Relaxed structures from a DFT study of Na on B's site in Al7BN8 (Cm)

They can include metastable forms and reference structures, such as a clean host or a free molecule. Learned potentials proposed many of the starting structures, and made any amorphous part.

A periodic cell (Al105B14N120Na, atomic moments summing to 1.4 μB), relaxed in r2SCAN:
240
Lattice="9.7746 -9.1373 5.2844 -9.7746 -9.1373 -5.2844 4.8652 -9.1373 -10.5552" pbc="T T T"
N -1.691 -20.181 -13.364
N -1.693 -16.371 -13.363
Al -4.916 -16.666 -13.175
Al 0.045 -22.868 -13.126
Al 0.046 -13.682 -13.125
N 0.842 -21.355 -12.271
Na -2.294 -18.281 -12.335
N 0.521 -18.279 -12.27
N -4.251 -15.214 -12.273
N 0.842 -15.195 -12.27
Al -2.409 -15.096 -12.259
N 2.982 -21.33 -10.668
N 2.982 -15.22 -10.668
N -1.925 -12.172 -10.67
Al -4.913 -15.226 -10.553
Al -0.03 -12.181 -10.552
N 3.115 -24.364 -10.532
Al 0.111 -21.321 -10.527
Al 4.872 -21.324 -10.547
Al -0.007 -18.274 -10.457
N 3.096 -18.275 -10.535
N -1.774 -15.229 -10.527
Al 0.111 -15.228 -10.526
Al 4.872 -15.226 -10.547
N 3.116 -12.185 -10.532
Al 4.861 -9.138 -10.547
N -1.816 -18.273 -10.163
Al 2.454 -10.697 -9.66
N 5.482 -25.905 -9.638
Al 2.473 -22.874 -9.64
N 5.49 -22.822 -9.628
N 0.634 -19.803 -9.613
Al 2.496 -19.778 -9.633
N 5.472 -19.819 -9.629
Al 2.496 -16.771 -9.633
N -4.305 -16.712 -9.616
N 0.635 -16.746 -9.613
N 5.473 -16.73 -9.628
N -4.285 -13.73 -9.64
Al -2.404 -13.726 -9.633
N 0.593 -13.675 -9.63
Al 2.474 -13.675 -9.64
N 5.491 -13.728 -9.628
N 0.585 -10.683 -9.637
N 5.486 -10.645 -9.637
Al -2.414 -16.68 -9.534
Al 4.935 -22.834 -7.854
Al -4.822 -13.696 -7.861
Al 0.053 -13.719 -7.851
Al 4.935 -13.716 -7.854
Al -4.821 -10.67 -7.864
Al 4.859 -10.746 -7.891
Al 0.067 -10.647 -7.853
N 3.019 -22.96 -7.797
N 7.903 -22.609 -7.782
N 7.907 -19.902 -7.793
Al 0.056 -19.82 -7.845
Al 4.939 -19.779 -7.847
Al 9.824 -19.803 -7.846
N 3.028 -19.669 -7.79
N 3.028 -16.88 -7.79
Al 4.939 -16.771 -7.847
Al 0.055 -16.73 -7.845
N 7.906 -16.651 -7.793
Al 9.823 -16.748 -7.846
N 7.902 -13.943 -7.782
N -1.857 -13.822 -7.791
N 3.019 -13.59 -7.797
N -6.738 -10.784 -7.816
N 2.969 -10.825 -7.811
N -1.851 -10.532 -7.798
N 2.967 -7.449 -7.811
N -1.865 -16.567 -7.713
N 0.647 -21.327 -6.979
Al 2.484 -21.315 -6.975
N 5.686 -21.306 -7.009
B 7.329 -21.293 -7.004
N 10.417 -21.31 -6.981
N 0.8 -18.275 -7.012
B 2.44 -18.274 -6.995
N 5.529 -18.275 -6.982
Al 7.365 -18.276 -6.967
N 10.58 -18.275 -7.002
B 7.33 -15.258 -7.005
N -4.081 -15.221 -6.999
B -2.436 -15.23 -6.962
N 0.647 -15.223 -6.978
Al 2.484 -15.235 -6.974
N 5.686 -15.244 -7.009
N 10.416 -15.24 -6.981
Al 7.37 -12.314 -6.983
B -7.316 -12.209 -7.022
N -4.23 -12.183 -7.007
Al -2.391 -12.179 -6.981
N 0.8 -12.19 -7.008
B 2.42 -12.193 -6.998
N 5.527 -12.198 -6.99
N -4.066 -9.137 -7.026
B -2.428 -9.137 -7.006
N 0.672 -9.138 -6.996
Al 2.521 -9.137 -6.978
N 5.19 -9.138 -7.013
N -6.788 -12.226 -5.491
N 2.966 -18.274 -5.4
N 12.735 -18.275 -5.381
N -1.921 -15.214 -5.365
N 7.849 -15.24 -5.385
N 2.961 -12.181 -5.4
N -1.879 -9.137 -5.418
N 2.96 -6.093 -5.4
N 3.127 -21.319 -5.253
Al 5.004 -21.315 -5.251
Al 0.115 -18.275 -5.252
Al 4.866 -18.275 -5.27
Al 9.874 -18.275 -5.251
Al -0.021 -15.226 -5.265
N 3.128 -15.23 -5.253
Al 5.004 -15.233 -5.251
Al 9.744 -15.232 -5.268
Al -4.886 -12.18 -5.29
N -1.751 -12.19 -5.256
Al 0.117 -12.192 -5.252
Al 4.863 -12.186 -5.27
N -6.635 -9.142 -5.254
Al -4.741 -9.139 -5.266
Al 0.01 -9.137 -5.282
Al 0.116 -6.084 -5.253
N 8.004 -18.275 -5.245
N 7.999 -12.182 -5.248
N 3.066 -9.137 -5.214
Al 4.939 -9.137 -5.17
Al -7.272 -10.707 -4.466
Al -7.277 -7.575 -4.472
N 0.604 -19.823 -4.355
Al 2.485 -19.828 -4.368
N 5.49 -19.77 -4.354
Al 7.369 -19.763 -4.354
Al -2.398 -16.782 -4.357
N 5.49 -16.779 -4.354
Al 7.369 -16.787 -4.354
N 0.604 -16.727 -4.355
Al 2.485 -16.721 -4.367
N 10.359 -16.73 -4.353
Al 12.228 -16.715 -4.375
Al -2.405 -13.663 -4.352
N 0.609 -13.732 -4.353
Al 2.485 -13.738 -4.372
N 5.49 -13.682 -4.356
Al 7.371 -13.685 -4.35
N -4.216 -10.683 -4.402
Al -2.356 -10.683 -4.386
N -4.218 -7.593 -4.402
Al -2.357 -7.591 -4.386
N 0.609 -4.543 -4.354
Al 2.485 -4.536 -4.372
N -4.293 -13.674 -4.349
N 10.367 -13.737 -4.347
N 5.47 -10.699 -4.332
Al 7.361 -10.731 -4.252
N 0.587 -10.642 -4.345
Al 2.463 -10.643 -4.344
N 0.587 -7.633 -4.345
Al 2.463 -7.63 -4.344
Al 0.071 -16.763 -2.577
Al 9.842 -16.766 -2.568
Al 4.954 -16.741 -2.579
Al 0.07 -13.692 -2.58
Al 4.953 -13.715 -2.576
Al 9.827 -13.693 -2.568
Al -4.74 -10.734 -2.63
Al 0.05 -10.667 -2.565
Al 4.939 -10.656 -2.551
Al 0.05 -7.608 -2.566
Al 4.939 -7.618 -2.551
Al -4.734 -7.547 -2.627
Al 0.07 -4.583 -2.581
N -1.847 -16.88 -2.514
N 7.924 -16.88 -2.513
N 3.036 -16.628 -2.53
N 3.033 -13.817 -2.538
N -1.842 -13.582 -2.515
N 7.917 -13.589 -2.508
N -1.872 -10.774 -2.515
N 3.025 -10.534 -2.508
N 3.025 -7.74 -2.509
N -1.871 -7.501 -2.515
N -1.842 -4.693 -2.515
N 3.034 -4.459 -2.54
N 7.91 -10.845 -2.43
N 0.66 -18.275 -1.707
Al 2.503 -18.275 -1.712
Al -2.385 -15.231 -1.704
N 0.816 -15.224 -1.744
B 2.459 -15.204 -1.737
N 5.545 -15.228 -1.723
Al 7.384 -15.232 -1.697
N 10.574 -15.222 -1.724
B 12.193 -15.218 -1.714
B -2.424 -12.21 -1.699
N 0.652 -12.18 -1.712
Al 2.493 -12.182 -1.7
N 5.694 -12.19 -1.715
B 7.339 -12.181 -1.679
Al -2.444 -9.137 -1.695
N 0.812 -9.137 -1.729
B 2.444 -9.137 -1.707
N 5.538 -9.137 -1.707
Al 7.382 -9.137 -1.689
B -2.424 -6.065 -1.7
N 0.652 -6.095 -1.712
Al 2.493 -6.093 -1.7
N 0.816 -3.051 -1.745
Al -2.384 -3.044 -1.704
N 2.987 -15.188 -0.205
N 7.854 -12.198 -0.081
N 2.977 -9.137 -0.116
Al 0.125 -15.217 0.011
Al 4.888 -15.232 -0.006
N 8.023 -15.222 0.028
N 3.129 -12.174 0.026
Al 5.006 -12.185 0.036
Al 9.754 -12.186 0.019
Al 0.114 -9.137 0.023
Al 4.879 -9.138 0.012
N 8.013 -9.137 0.042
N 3.128 -6.101 0.026
Al 5.006 -6.09 0.036
Al 0.126 -3.058 0.011
Al 2.507 -13.669 0.914
N 5.482 -13.739 0.936
Al 7.37 -13.748 0.932
Al 2.491 -10.686 0.918
N 5.494 -10.636 0.932
Al 7.376 -10.63 0.928
Al 2.491 -7.59 0.919
N 5.494 -7.639 0.931
Al 2.507 -4.606 0.914
Al 9.846 -10.648 2.707
N 7.928 -10.532 2.771
B 7.344 -9.137 3.567

A periodic cell (Al105B14N120Na, charge +1, atomic moments summing to 2.1 μB), relaxed in r2SCAN:
240
Lattice="9.7746 -9.1373 5.2844 -9.7746 -9.1373 -5.2844 4.8652 -9.1373 -10.5552" pbc="T T T"
N -1.682 -20.186 -13.365
N -1.683 -16.366 -13.364
Al -4.916 -16.679 -13.17
Al 0.054 -22.881 -13.131
Al 0.054 -13.67 -13.131
N 0.84 -21.364 -12.271
Na -2.266 -18.275 -12.334
N 0.513 -18.276 -12.276
N -4.249 -15.217 -12.277
N 0.839 -15.187 -12.271
Al -2.416 -15.074 -12.256
N 2.979 -21.334 -10.671
N 2.979 -15.217 -10.671
N -1.924 -12.174 -10.676
Al -4.919 -15.227 -10.557
Al -0.028 -12.176 -10.554
N 3.116 -24.367 -10.532
Al 0.118 -21.329 -10.526
Al 4.872 -21.325 -10.549
Al 0.047 -18.275 -10.462
N 3.089 -18.275 -10.538
N -1.771 -15.233 -10.534
Al 0.118 -15.221 -10.526
Al 4.872 -15.225 -10.549
N 3.116 -12.183 -10.532
Al 4.857 -9.138 -10.55
N -1.791 -18.275 -10.143
Al 2.452 -10.696 -9.659
N 5.485 -25.906 -9.637
Al 2.474 -22.879 -9.64
N 5.49 -22.824 -9.63
N 0.634 -19.805 -9.612
Al 2.505 -19.783 -9.631
N 5.469 -19.82 -9.631
Al 2.505 -16.767 -9.631
N -4.302 -16.72 -9.624
N 0.634 -16.745 -9.612
N 5.469 -16.73 -9.63
N -4.283 -13.735 -9.643
Al -2.403 -13.722 -9.634
N 0.592 -13.671 -9.631
Al 2.474 -13.671 -9.64
N 5.49 -13.727 -9.629
N 0.584 -10.681 -9.638
N 5.485 -10.644 -9.637
Al -2.428 -16.651 -9.524
Al 4.932 -22.835 -7.858
Al -4.823 -13.698 -7.864
Al 0.056 -13.719 -7.851
Al 4.932 -13.716 -7.857
Al -4.819 -10.673 -7.867
Al 4.86 -10.735 -7.886
Al 0.065 -10.647 -7.854
N 3.019 -22.962 -7.798
N 7.912 -22.618 -7.795
N 7.904 -19.905 -7.792
Al 0.067 -19.82 -7.837
Al 4.941 -19.78 -7.848
Al 9.824 -19.801 -7.849
N 3.029 -19.672 -7.79
N 3.029 -16.879 -7.79
Al 4.941 -16.77 -7.847
Al 0.068 -16.731 -7.837
Al 9.824 -16.75 -7.849
N 7.904 -16.646 -7.792
N 7.912 -13.932 -7.794
N -1.857 -13.829 -7.795
N 3.02 -13.589 -7.798
N -6.737 -10.786 -7.812
N 2.97 -10.823 -7.812
N -1.853 -10.533 -7.8
N 2.969 -7.453 -7.812
N -1.853 -16.584 -7.721
N 0.65 -21.329 -6.98
Al 2.488 -21.318 -6.974
N 5.69 -21.31 -7.01
B 7.326 -21.281 -7
N 10.419 -21.305 -6.981
N 0.807 -18.275 -7.011
B 2.444 -18.275 -6.993
N 5.529 -18.275 -6.984
Al 7.365 -18.275 -6.968
N 10.58 -18.275 -7.004
B 7.326 -15.269 -7
N -4.078 -15.225 -7.005
B -2.44 -15.221 -6.963
N 0.65 -15.221 -6.979
Al 2.488 -15.233 -6.974
N 5.691 -15.241 -7.009
N 10.419 -15.245 -6.981
Al 7.359 -12.339 -6.971
B -7.318 -12.206 -7.031
N -4.229 -12.186 -7.012
Al -2.39 -12.181 -6.986
N 0.799 -12.189 -7.01
B 2.418 -12.191 -7.001
N 5.526 -12.196 -6.992
N -4.068 -9.137 -7.03
B -2.431 -9.138 -7.012
N 0.667 -9.138 -6.998
Al 2.516 -9.138 -6.981
N 5.231 -9.138 -7.012
N -6.78 -12.227 -5.477
N 2.969 -18.275 -5.401
N 12.734 -18.275 -5.382
N -1.919 -15.218 -5.376
N 7.85 -15.239 -5.391
N 2.958 -12.179 -5.4
N -1.886 -9.138 -5.42
N 2.957 -6.095 -5.4
N 3.13 -21.322 -5.253
Al 5.005 -21.318 -5.252
Al 4.868 -18.275 -5.271
Al 9.874 -18.275 -5.253
Al -0.017 -15.228 -5.267
N 3.13 -15.228 -5.253
Al 5.005 -15.232 -5.251
Al 9.746 -15.237 -5.27
Al -4.879 -12.19 -5.297
N -1.752 -12.193 -5.261
Al 0.117 -12.193 -5.256
Al 4.855 -12.185 -5.273
N -6.631 -9.137 -5.25
Al -4.736 -9.138 -5.272
Al 0.007 -9.138 -5.286
Al 0.116 -6.082 -5.256
Al 0.119 -18.275 -5.25
N 8.004 -18.275 -5.248
N 8.003 -12.179 -5.249
N 3.055 -9.138 -5.215
Al 4.918 -9.138 -5.184
Al -7.286 -10.701 -4.491
Al -7.286 -7.574 -4.491
N 0.607 -19.824 -4.356
Al 2.488 -19.83 -4.37
N 5.491 -19.772 -4.356
Al 7.369 -19.762 -4.356
Al -2.398 -16.783 -4.356
N 5.491 -16.778 -4.356
Al 7.369 -16.788 -4.356
N 0.607 -16.727 -4.356
Al 2.488 -16.721 -4.37
N 10.358 -16.732 -4.353
Al 12.227 -16.717 -4.374
N -4.285 -13.679 -4.352
Al -2.4 -13.667 -4.356
N 0.607 -13.733 -4.355
Al 2.484 -13.738 -4.373
N 5.491 -13.677 -4.359
Al 7.371 -13.691 -4.35
N -4.22 -10.688 -4.405
Al -2.351 -10.687 -4.393
N -4.221 -7.588 -4.405
Al -2.353 -7.589 -4.393
N 0.607 -4.543 -4.355
Al 2.483 -4.537 -4.373
N 10.366 -13.741 -4.346
N 5.472 -10.693 -4.339
N 0.578 -10.643 -4.348
Al 2.454 -10.643 -4.346
N 0.578 -7.632 -4.348
Al 2.454 -7.632 -4.346
Al 7.346 -10.761 -4.239
Al 0.072 -16.765 -2.579
Al 9.84 -16.767 -2.57
Al 4.955 -16.739 -2.583
Al 0.072 -13.694 -2.582
Al 4.951 -13.713 -2.579
Al 9.829 -13.694 -2.567
Al -4.698 -10.74 -2.628
Al 0.049 -10.669 -2.568
Al 4.933 -10.652 -2.553
Al 0.049 -7.606 -2.568
Al 4.933 -7.622 -2.554
Al -4.699 -7.537 -2.628
Al 0.072 -4.581 -2.582
N -1.844 -16.881 -2.515
N 7.921 -16.88 -2.516
N 3.037 -16.626 -2.528
N 3.032 -13.82 -2.537
N -1.841 -13.584 -2.516
N 7.916 -13.583 -2.511
N -1.88 -10.777 -2.518
N 3.021 -10.534 -2.513
N 3.021 -7.741 -2.514
N -1.88 -7.499 -2.518
N -1.842 -4.692 -2.515
N 3.032 -4.455 -2.537
N 7.921 -10.828 -2.437
N 0.663 -18.275 -1.706
Al 2.505 -18.275 -1.717
Al -2.382 -15.235 -1.704
N 0.82 -15.226 -1.744
B 2.456 -15.206 -1.747
N 5.546 -15.226 -1.728
Al 7.384 -15.231 -1.702
N 10.573 -15.224 -1.726
B 12.192 -15.222 -1.716
B -2.419 -12.219 -1.701
N 0.649 -12.182 -1.715
Al 2.491 -12.181 -1.703
N 5.697 -12.187 -1.721
B 7.334 -12.191 -1.678
Al -2.431 -9.138 -1.701
N 0.807 -9.137 -1.732
B 2.442 -9.137 -1.71
N 5.538 -9.137 -1.708
Al 7.38 -9.137 -1.676
B -2.419 -6.057 -1.701
N 0.649 -6.093 -1.714
Al 2.49 -6.094 -1.703
Al -2.382 -3.04 -1.704
N 0.82 -3.049 -1.743
N 2.994 -15.185 -0.193
N 7.855 -12.194 -0.091
N 2.973 -9.138 -0.118
Al 0.122 -15.217 0.01
Al 4.895 -15.223 -0.013
N 8.022 -15.22 0.023
N 3.13 -12.171 0.021
Al 5.006 -12.181 0.032
Al 9.757 -12.185 0.017
Al 0.115 -9.138 0.022
Al 4.875 -9.138 0.011
N 8.018 -9.137 0.045
N 3.13 -6.104 0.021
Al 5.006 -6.094 0.032
Al 0.122 -3.058 0.011
Al 2.505 -13.661 0.907
N 5.489 -13.734 0.932
Al 7.375 -13.746 0.928
Al 2.489 -10.685 0.916
N 5.495 -10.634 0.93
Al 7.377 -10.629 0.928
Al 2.489 -7.59 0.916
N 5.495 -7.641 0.93
Al 2.505 -4.614 0.907
Al 9.847 -10.647 2.706
N 7.93 -10.531 2.769
B 7.343 -9.138 3.565

A periodic cell (Al42B5N48Na, charge +1, net moment 3 μB), relaxed in HSE06:
96
Lattice="9.7657 0 0.0055 4.8829 -9.1373 0.0027 -0.0177 0 -10.5579" pbc="T T T"
Al -0.006 -0.001 -10.555
Al 4.999 -6.076 -10.545
N 12.9 -6.089 -10.542
N 8.016 -3.05 -10.544
Al 9.881 -3.064 -10.542
N 3.117 -0.001 -10.511
Al 5.008 0 -10.547
Al 7.341 -7.573 -9.771
Al 2.457 -1.567 -9.773
N 10.407 -7.585 -9.689
Al 12.27 -7.588 -9.687
N 5.52 -1.553 -9.692
Al 7.383 -1.554 -9.688
N 5.477 -7.627 -9.634
Al 2.481 -4.625 -9.645
N 10.366 -4.6 -9.622
N 5.483 -4.539 -9.625
Al 7.365 -4.516 -9.642
N 10.359 -1.512 -9.632
N 8.121 -7.218 -8.093
N 3.233 -1.917 -8.093
Al 4.862 -7.587 -7.867
Al 9.992 -7.546 -7.901
Al 4.938 -4.593 -7.855
Al 9.822 -4.547 -7.852
Al 5.104 -1.59 -7.903
Al 9.743 -1.552 -7.864
N 12.71 -7.475 -7.811
N 3.031 -4.789 -7.796
N 7.916 -4.353 -7.791
N 7.82 -1.666 -7.811
Na 7.549 -9.134 -7.046
N 5.535 -6.106 -6.998
N 10.608 -6.05 -6.986
B 12.213 -6.092 -6.997
Al 7.357 -5.935 -6.97
Al 2.472 -3.203 -6.974
N 5.722 -3.087 -6.992
B 7.329 -3.043 -7.003
N 10.416 -3.033 -6.996
N 0.421 -0.001 -7.014
N 5.432 0.001 -6.996
Al 7.387 -0.001 -6.972
N 12.752 -6.099 -5.4
N 7.867 -3.04 -5.403
Al 4.877 -6.101 -5.277
N 8.001 -6.101 -5.256
Al 5.005 -3.057 -5.251
N 3.118 -3.04 -5.26
Al 9.758 -3.038 -5.274
Al 9.888 -6.082 -5.248
Al 0.034 -0.001 -5.231
Al 4.991 0 -5.189
N 7.918 -0.001 -5.211
N 3.13 -0.001 -4.833
Al 2.497 -4.557 -4.368
N 5.498 -4.604 -4.362
Al 7.379 -4.582 -4.364
N 10.38 -4.535 -4.359
N 5.474 -7.597 -4.34
N 10.398 -7.599 -4.327
Al 12.264 -7.623 -4.329
N 5.514 -1.54 -4.331
Al 7.38 -1.515 -4.331
N 10.356 -1.542 -4.338
Al 7.342 -7.5 -4.234
Al 2.458 -1.641 -4.239
Al 4.948 -7.626 -2.555
Al 9.849 -7.588 -2.556
Al 4.959 -4.566 -2.586
Al 9.841 -4.573 -2.583
Al 4.964 -1.551 -2.559
Al 9.831 -1.513 -2.553
N 12.804 -7.751 -2.495
N 7.923 -4.69 -2.534
N 3.041 -4.451 -2.537
N 7.922 -1.39 -2.497
N 7.928 -7.44 -2.444
N 3.044 -1.7 -2.449
N 5.714 -6.085 -1.736
B 7.351 -6.061 -1.714
N 10.439 -6.073 -1.715
Al 12.273 -6.089 -1.702
B 2.467 -3.081 -1.716
N 5.555 -3.064 -1.718
Al 7.39 -3.052 -1.704
N 10.597 -3.053 -1.733
N 0.679 -0.001 -1.711
Al 2.515 -0.002 -1.704
N 5.709 0 -1.745
B 7.349 -0.002 -1.724
N 7.868 -6.035 -0.17
N 2.985 -3.106 -0.175
N 7.885 -0.003 -0.137
Al 9.77 -6.079 -0.01
Al 4.886 -3.061 -0.013

A periodic cell (Al42B5N48Na, net moment 2 μB), relaxed in HSE06:
96
Lattice="9.7657 0 0.0055 4.8829 -9.1373 0.0027 -0.0177 0 -10.5579" pbc="T T T"
Al 0.008 0 -10.555
Al 5.013 -6.074 -10.547
N 12.908 -6.091 -10.539
Al 9.894 -3.064 -10.541
N 8.024 -3.047 -10.541
N 3.12 -0.001 -10.514
Al 5.007 0.001 -10.542
Al 7.385 -7.564 -9.705
N 10.418 -7.592 -9.688
Al 12.266 -7.593 -9.684
Al 2.5 -1.577 -9.714
N 5.531 -1.546 -9.691
Al 7.379 -1.548 -9.685
N 5.49 -7.627 -9.641
Al 2.492 -4.618 -9.632
N 10.37 -4.603 -9.621
N 5.486 -4.537 -9.624
Al 7.374 -4.522 -9.63
N 10.371 -1.51 -9.636
N 8.076 -7.265 -8.058
N 3.193 -1.88 -8.064
Al 4.859 -7.526 -7.902
Al 9.873 -7.546 -7.912
Al 4.934 -4.568 -7.851
Al 4.991 -1.594 -7.915
Al 9.732 -1.614 -7.9
N 12.73 -7.494 -7.808
N 3.025 -4.811 -7.777
Al 9.816 -4.57 -7.848
N 7.907 -4.337 -7.774
N 7.838 -1.65 -7.809
N 5.535 -6.088 -6.997
N 10.612 -6.075 -6.991
B 12.211 -6.096 -7
Al 7.382 -5.984 -7.009
Al 2.498 -3.163 -7.012
N 5.729 -3.063 -6.995
B 7.327 -3.043 -7.007
N 10.419 -3.048 -6.994
N 0.309 -0.001 -7.015
Na 2.612 -0.004 -7.039
N 5.429 -0.001 -7.003
Al 7.33 -0.004 -6.991
N 12.761 -6.106 -5.394
N 7.875 -3.033 -5.396
Al 4.883 -6.089 -5.283
N 8.003 -6.09 -5.256
Al 9.889 -6.09 -5.257
N 3.12 -3.047 -5.261
Al 5.007 -3.048 -5.261
Al 9.763 -3.047 -5.28
Al 0.017 0.001 -5.172
Al 4.992 0 -5.205
N 7.921 -0.002 -5.228
N 3.135 0 -4.826
Al 2.501 -4.561 -4.378
N 5.501 -4.595 -4.365
Al 7.382 -4.577 -4.374
N 10.385 -4.541 -4.363
N 5.487 -7.592 -4.345
N 10.404 -7.603 -4.327
Al 12.263 -7.616 -4.335
N 5.519 -1.534 -4.329
Al 7.38 -1.522 -4.335
N 10.37 -1.545 -4.344
Al 7.359 -7.487 -4.234
Al 2.476 -1.651 -4.238
Al 4.959 -7.619 -2.551
Al 9.854 -7.59 -2.555
Al 4.963 -4.558 -2.588
Al 9.846 -4.58 -2.585
Al 4.97 -1.546 -2.558
N 12.815 -7.751 -2.503
N 7.93 -4.682 -2.543
N 3.048 -4.459 -2.546
N 3.051 -1.698 -2.452
Al 9.843 -1.518 -2.549
N 7.934 -1.39 -2.504
N 7.936 -7.438 -2.449
N 5.717 -6.08 -1.743
B 7.362 -6.058 -1.708
N 10.444 -6.076 -1.71
Al 12.28 -6.087 -1.698
B 2.477 -3.083 -1.711
N 5.559 -3.061 -1.713
Al 7.395 -3.054 -1.701
N 10.598 -3.056 -1.739
N 0.684 0 -1.718
Al 2.523 0 -1.692
N 5.719 0.001 -1.744
B 7.359 -0.001 -1.723
N 7.862 -6.033 -0.187
N 2.978 -3.108 -0.194
N 7.9 -0.002 -0.145
Al 9.763 -6.09 0.001
Al 4.88 -3.051 -0.001

A periodic cell (Al42B5N48Na, charge -2), relaxed in HSE06:
96
Lattice="9.7657 0 0.0055 4.8829 -9.1373 0.0027 -0.0177 0 -10.5579" pbc="T T T"
Al 4.856 -3.044 -10.55
Al 0.016 -0.001 -10.551
Al 5.005 -6.078 -10.539
Al 9.738 -6.096 -10.547
N 12.899 -6.083 -10.535
N 8.017 -3.056 -10.538
Al 9.888 -3.061 -10.536
N 3.116 -0.001 -10.528
Al 5.004 -0.001 -10.544
Al 7.38 -7.566 -9.702
N 10.423 -7.597 -9.694
Al 12.27 -7.585 -9.666
Al 2.498 -1.573 -9.705
Al 7.387 -1.554 -9.669
N 5.541 -1.542 -9.697
N 5.484 -7.624 -9.64
Al 2.487 -4.607 -9.626
N 10.364 -4.604 -9.62
N 5.481 -4.536 -9.623
Al 7.37 -4.531 -9.623
N 10.368 -1.515 -9.638
N 8.105 -7.241 -8.083
N 3.223 -1.899 -8.087
Al 4.869 -7.59 -7.86
Al 9.889 -7.558 -7.903
Al 5.006 -1.582 -7.906
Al 9.753 -1.548 -7.858
N 12.719 -7.466 -7.81
N 3.019 -4.801 -7.779
Al 4.927 -4.574 -7.845
Al 9.81 -4.566 -7.841
N 7.902 -4.338 -7.775
N 7.837 -1.672 -7.814
N 5.535 -6.091 -7
N 10.609 -6.068 -6.989
B 12.209 -6.102 -7.02
Al 7.385 -5.997 -7.01
Al 2.502 -3.142 -7.014
N 5.727 -3.072 -6.992
B 7.326 -3.037 -7.021
N 10.419 -3.047 -6.999
N 0.355 0 -7.026
Na 2.598 -0.001 -7.04
N 5.468 -0.002 -6.991
Al 7.392 -0.001 -6.967
N 12.763 -6.103 -5.386
N 7.881 -3.036 -5.389
Al 4.888 -6.102 -5.281
N 8.002 -6.092 -5.256
Al 9.886 -6.094 -5.257
N 3.12 -3.047 -5.259
Al 5.004 -3.046 -5.26
Al 9.771 -3.037 -5.279
Al 0.048 -0.001 -5.25
Al 4.912 -0.001 -5.186
N 7.928 -0.001 -5.194
N 3.124 -0.001 -4.862
Al 2.5 -4.553 -4.382
N 5.5 -4.597 -4.362
Al 7.382 -4.586 -4.379
N 10.382 -4.542 -4.36
N 5.479 -7.592 -4.341
Al 7.378 -7.562 -4.274
N 10.412 -7.593 -4.324
Al 12.263 -7.626 -4.333
Al 2.495 -1.577 -4.277
N 5.53 -1.546 -4.327
Al 7.381 -1.513 -4.336
N 10.363 -1.546 -4.339
Al 4.961 -7.623 -2.565
Al 9.833 -7.588 -2.569
Al 4.959 -4.562 -2.588
Al 9.842 -4.578 -2.585
Al 4.95 -1.551 -2.573
Al 9.845 -1.516 -2.563
N 12.812 -7.749 -2.487
N 7.927 -4.67 -2.543
N 3.045 -4.469 -2.546
N 7.931 -1.39 -2.49
N 7.916 -7.413 -2.447
N 3.033 -1.726 -2.45
N 5.705 -6.079 -1.737
B 7.36 -6.069 -1.709
N 10.434 -6.078 -1.705
Al 12.273 -6.091 -1.696
B 2.477 -3.07 -1.712
N 5.551 -3.061 -1.708
N 10.588 -3.059 -1.734
Al 7.39 -3.048 -1.698
N 0.683 -0.001 -1.718
Al 2.525 -0.001 -1.716
N 5.708 -0.001 -1.748
B 7.355 -0.001 -1.714
N 7.857 -6.032 -0.189
N 2.975 -3.107 -0.193
N 7.903 -0.001 -0.134

A periodic cell (Al42B5N48Na, charge -1, net moment 1 μB), relaxed in HSE06:
96
Lattice="9.7657 0 0.0055 4.8829 -9.1373 0.0027 -0.0177 0 -10.5579" pbc="T T T"
Al 5.009 -6.073 -10.544
N 12.904 -6.091 -10.535
Al 9.891 -3.067 -10.541
N 8.02 -3.049 -10.538
N 3.119 -0.001 -10.526
Al 5.005 -0.001 -10.546
Al 7.387 -7.563 -9.713
N 10.419 -7.597 -9.686
Al 12.264 -7.592 -9.678
Al 2.504 -1.576 -9.716
N 5.535 -1.543 -9.69
Al 7.38 -1.548 -9.681
N 5.488 -7.627 -9.642
Al 2.49 -4.613 -9.632
N 10.367 -4.603 -9.619
N 5.485 -4.536 -9.622
Al 7.374 -4.527 -9.628
N 10.371 -1.513 -9.639
N 8.08 -7.25 -8.075
N 3.196 -1.889 -8.077
Al 9.867 -7.556 -7.907
Al 4.859 -7.52 -7.9
Al 4.985 -1.584 -7.91
Al 9.738 -1.618 -7.897
N 12.73 -7.493 -7.805
N 3.025 -4.809 -7.78
Al 4.934 -4.565 -7.846
Al 9.817 -4.576 -7.843
N 7.907 -4.331 -7.775
N 7.843 -1.646 -7.809
Na 2.598 0 -7.052
N 5.537 -6.084 -6.992
N 10.613 -6.079 -6.99
B 12.212 -6.096 -7.004
Al 7.388 -5.986 -7.006
Al 2.504 -3.153 -7.008
N 5.73 -3.061 -6.994
N 10.419 -3.054 -6.99
B 7.328 -3.042 -7.008
N 0.299 -0.001 -7.015
N 5.433 -0.001 -6.991
Al 7.318 -0.002 -6.972
N 12.763 -6.105 -5.387
N 7.88 -3.035 -5.39
Al 4.886 -6.09 -5.273
N 8.007 -6.092 -5.257
Al 9.89 -6.097 -5.253
Al 9.768 -3.05 -5.27
N 3.124 -3.049 -5.26
Al 5.008 -3.043 -5.256
Al 0.063 -0.001 -5.162
Al 4.882 -0.001 -5.185
N 7.955 -0.001 -5.231
N 3.083 -0.001 -4.887
Al 2.505 -4.552 -4.375
N 5.507 -4.592 -4.362
Al 7.388 -4.588 -4.372
N 10.39 -4.547 -4.359
N 5.484 -7.579 -4.335
Al 7.384 -7.551 -4.265
N 10.411 -7.607 -4.331
Al 12.265 -7.627 -4.338
Al 2.501 -1.589 -4.269
N 10.367 -1.56 -4.332
N 5.528 -1.532 -4.334
Al 7.383 -1.513 -4.341
Al 4.964 -7.618 -2.556
Al 9.843 -7.59 -2.567
Al 4.964 -4.559 -2.587
Al 9.846 -4.58 -2.584
Al 4.959 -1.549 -2.571
Al 9.847 -1.522 -2.552
N 12.816 -7.752 -2.496
N 7.933 -4.671 -2.54
N 3.051 -4.469 -2.543
N 7.933 -1.387 -2.499
N 7.925 -7.417 -2.446
N 3.041 -1.722 -2.449
N 5.71 -6.078 -1.736
B 7.367 -6.069 -1.71
N 10.44 -6.08 -1.707
Al 12.277 -6.091 -1.699
B 2.484 -3.07 -1.712
N 5.558 -3.058 -1.711
N 10.593 -3.061 -1.733
Al 7.394 -3.049 -1.702
N 0.686 -0.001 -1.72
Al 2.528 -0.001 -1.714
N 5.712 -0.001 -1.746
B 7.356 -0.001 -1.723
N 7.864 -6.031 -0.189
N 2.981 -3.11 -0.192
N 7.903 -0.001 -0.14
Al 9.764 -6.093 0.006
Al 4.881 -3.047 0.002
Al 0.032 -0.002 -0.001
